Relaxed structures from a DFT study of the asymmetric 60° grain boundary (3 1 -12)/(0 0 1) in D023 Al3Zr

They can include metastable forms and reference structures, such as a clean host or a free molecule. Learned potentials proposed many of the starting structures, and made any amorphous part.

A form of the boundary (204 Al and 68 Zr atoms), relaxed in r2SCAN:
272
Lattice="12.0487 0 0.002 -3.9871 12.0096 0.0048 0.5066 -3.5707 32.8193" pbc="T T T"
Zr 7.465 3.134 0.41
Zr 2.576 0.213 0.548
Al 5.021 1.67 0.476
Al 10.058 4.665 0.483
Al 0.502 6.18 0.466
Al 3.037 7.684 0.46
Al 5.582 9.17 0.473
Al 8.072 10.666 0.468
Zr 5.481 6.474 1.326
Al 7.556 0.504 1.433
Al 3.028 5.015 1.431
Al 8.084 8.001 1.4
Al -1.475 9.516 1.409
Al 1.029 11.026 1.425
Al 10.064 1.998 1.453
Zr 0.591 3.547 1.538
Zr 3.483 9.826 2.282
Al 0.478 0.843 2.397
Al 3.01 2.371 2.401
Al 5.556 3.85 2.379
Al 8.114 5.308 2.363
Zr -1.367 6.864 2.45
Al 1.045 8.364 2.366
Al 6.092 11.338 2.394
Zr 5.456 1.178 3.248
Al 3.529 7.191 3.243
Al 2.998 -0.277 3.305
Al 8.099 2.694 3.298
Al 1.041 5.722 3.339
Al 6.08 8.641 3.299
Al -1.428 4.175 3.425
Zr -3.362 10.193 3.411
Al 8.608 7.438 4.148
Zr 3.475 4.518 4.214
Al 6.14 5.959 4.187
Al 1.527 10.557 4.239
Al 8.112 -0.066 4.255
Al -0.908 9.057 4.254
Zr 10.635 1.481 4.428
Al 0.978 3.027 4.374
Zr 1.522 7.934 5.146
Al 4.119 9.386 5.183
Al 3.48 1.937 5.27
Al 6.073 3.475 5.262
Al 6.637 10.715 5.269
Al 0.957 0.403 5.354
Zr 8.754 4.871 5.394
Al -0.964 6.495 5.351
Al 8.342 2.031 5.926
Al 4.133 6.743 5.866
Al 5.931 0.735 5.985
Zr -0.587 11.255 6.045
Al 1.348 5.253 6.061
Zr 6.819 7.925 6.119
Al -2.866 9.484 6.14
Zr 1.427 2.707 7.228
Zr 8.795 -0.639 7.259
Al 11.07 1.123 7.618
Al -0.78 5.051 7.733
Al 9.298 7.105 7.661
Al -0.608 8.972 7.687
Al 7.194 5.288 7.769
Al 3.319 8.962 7.758
Al 5.355 3.308 7.921
Al 3.293 5.063 7.887
Al 1.323 7.166 7.927
Al 1.512 11 7.899
Al 1.312 -0.508 7.986
Al 3.691 1.201 8.015
Al 9.185 3.37 7.965
Al 7.235 9.705 8.005
Al 7.142 1.373 8.224
Al 5.207 7.108 8.165
Al 9.272 1.203 9.836
Al 1.249 5.126 9.78
Al 5.267 9.299 9.864
Zr 3.346 -0.816 10.024
Al 1.305 1.273 10.003
Zr -0.783 3.195 9.993
Al 9.285 5.256 9.987
Zr -0.752 7.207 9.976
Zr 7.29 7.285 10.025
Al 1.298 9.151 10.024
Al -2.72 9.265 9.954
Zr 7.248 -0.793 10.113
Zr 11.317 -0.699 10.118
Zr 3.316 3.202 10.079
Al 5.291 5.218 10.075
Zr 3.27 7.163 10.127
Al 5.306 1.231 10.181
Zr 7.288 3.292 10.186
Al 1.291 -0.789 12.109
Al 5.275 -0.801 12.145
Al 9.283 -0.784 12.117
Al 3.253 1.21 12.129
Al 11.313 1.247 12.102
Al 1.26 3.239 12.086
Al 9.319 3.247 12.115
Al -0.741 5.222 12.067
Al 3.262 5.206 12.14
Al 7.315 5.276 12.137
Al 1.254 7.184 12.107
Al 5.308 7.246 12.132
Al 9.312 7.248 12.083
Al -0.72 9.217 12.088
Al 3.295 9.211 12.124
Al 7.305 9.245 12.097
Al 7.318 1.224 12.166
Al 5.278 3.236 12.173
Zr 11.307 -0.774 14.138
Zr -0.739 3.229 14.143
Zr -0.733 7.228 14.142
Zr 3.283 7.223 14.148
Zr 3.268 -0.784 14.154
Zr 7.289 -0.784 14.16
Zr 3.271 3.226 14.159
Zr 7.302 3.232 14.159
Zr 7.312 7.244 14.161
Al 1.264 1.223 14.265
Al 5.285 1.224 14.3
Al 9.302 1.226 14.302
Al 1.267 5.226 14.27
Al 5.293 5.237 14.289
Al 9.312 5.236 14.254
Al -2.728 9.233 14.264
Al 1.281 9.219 14.275
Al 5.305 9.231 14.281
Al 1.261 -0.778 16.407
Al 5.278 -0.776 16.41
Al 9.298 -0.777 16.414
Al -0.738 1.225 16.415
Al 3.271 1.224 16.411
Al 7.296 1.227 16.424
Al 1.267 3.22 16.406
Al 5.289 3.229 16.412
Al 9.312 3.227 16.413
Al -0.738 5.227 16.408
Al 3.285 5.225 16.409
Al 7.307 5.233 16.415
Al -2.737 7.229 16.404
Al 1.278 7.227 16.397
Al 5.302 7.23 16.41
Al -0.724 9.231 16.407
Al 3.296 9.23 16.411
Al 7.313 9.232 16.414
Al 3.269 -0.777 18.54
Al 7.292 -0.765 18.546
Al 3.281 3.217 18.532
Al -0.728 7.227 18.519
Al 3.288 7.23 18.521
Al 11.302 -0.779 18.557
Al -0.739 3.218 18.567
Al 7.307 3.228 18.55
Al 7.31 7.231 18.556
Zr 1.262 1.21 18.66
Zr 5.291 1.23 18.672
Zr 9.306 1.226 18.679
Zr 1.272 5.222 18.662
Zr 5.302 5.228 18.662
Zr 9.313 5.225 18.678
Zr -2.733 9.228 18.683
Zr 1.285 9.238 18.661
Zr 5.306 9.238 18.667
Al 3.295 5.218 20.648
Al 1.269 -0.791 20.723
Al 5.279 -0.757 20.697
Al 9.294 -0.763 20.733
Al -0.739 1.206 20.738
Al 3.266 1.208 20.689
Al 7.319 1.27 20.714
Al 1.259 3.178 20.683
Al 5.311 3.248 20.681
Al -0.745 5.207 20.706
Al 7.314 5.215 20.735
Al -2.739 7.207 20.719
Al 1.256 7.23 20.654
Al 5.321 7.244 20.692
Al -0.71 9.238 20.704
Al 7.283 9.243 20.712
Al 3.299 9.255 20.676
Al 9.315 3.232 20.754
Zr 1.286 5.162 22.635
Al 3.267 7.223 22.64
Zr 5.304 1.291 22.694
Al 3.282 3.236 22.745
Zr 5.257 5.252 22.742
Zr -2.744 9.153 22.703
Zr 1.326 9.247 22.707
Al 7.276 -0.697 22.797
Zr 1.283 1.169 22.796
Zr 9.326 1.247 22.845
Al -0.712 3.197 22.834
Zr 9.357 5.259 22.828
Al 7.268 7.181 22.818
Zr 5.227 9.27 22.797
Al 11.293 -0.811 22.867
Al 3.307 -0.845 22.957
Al 7.325 3.328 23.04
Al -0.698 7.251 22.985
Al 1.431 7.081 24.597
Al 3.367 1.346 24.655
Al 1.339 -1.251 24.816
Al 4.882 7.253 24.806
Al 7.262 8.962 24.835
Al 7.062 -2.546 24.922
Al 7.25 1.288 24.894
Al 5.281 3.391 24.934
Al -0.611 5.083 24.855
Al 3.219 5.146 24.9
Al 5.254 -0.508 25.063
Al 9.182 -0.518 25.134
Al 1.38 3.166 25.051
Al 9.354 3.403 25.087
Al -0.724 1.349 25.16
Al -2.496 7.331 25.203
Zr 7.147 5.747 25.593
Zr -0.221 9.093 25.562
Al 11.439 -1.03 26.681
Zr 1.754 0.529 26.702
Zr 9.16 -2.801 26.776
Al 7.226 3.201 26.76
Al 2.642 7.719 26.836
Al 0.232 6.423 26.895
Al 4.441 1.711 26.955
Zr -0.181 3.583 27.427
Al 9.537 1.959 27.47
Al 7.617 8.051 27.466
Al 1.937 -2.262 27.552
Al 4.455 -0.932 27.638
Al 2.501 4.979 27.559
Al 5.094 6.517 27.551
Zr 7.052 0.52 27.675
Al 7.595 5.427 28.447
Zr -2.062 6.973 28.393
Al 7.046 -2.103 28.582
Al 9.482 -0.603 28.567
Al 2.434 2.495 28.634
Zr 5.099 3.936 28.607
Al 0.462 8.52 28.566
Al -0.034 1.016 28.673
Zr 11.936 -1.739 29.41
Al 10.002 4.279 29.396
Al 2.494 -0.187 29.522
Al 7.533 2.732 29.482
Al 0.475 5.76 29.523
Al 5.576 8.731 29.516
Al 5.045 1.263 29.578
Zr 3.117 7.276 29.573
Al 2.482 -2.884 30.427
Zr 9.94 1.59 30.371
Al 3.018 4.604 30.442
Al 5.564 6.083 30.42
Al 8.096 7.611 30.423
Zr 5.091 -1.372 30.539
Al 7.528 0.09 30.455
Al 0.459 3.146 30.458
Zr 7.983 4.907 31.283
Al 7.544 -2.572 31.396
Al 10.049 -1.062 31.412
Al 0.49 0.453 31.421
Al 5.546 3.439 31.39
Al -1.49 6.456 31.368
Al 1.018 7.95 31.387
Zr 3.092 1.98 31.494
Al 2.991 -0.716 32.347
Al -1.484 3.789 32.338
Al 3.553 6.784 32.345
Zr 5.998 8.24 32.272
Al 0.501 -2.213 32.353
Al 5.536 0.77 32.361
Al 8.071 2.274 32.355
Zr 1.108 5.32 32.411
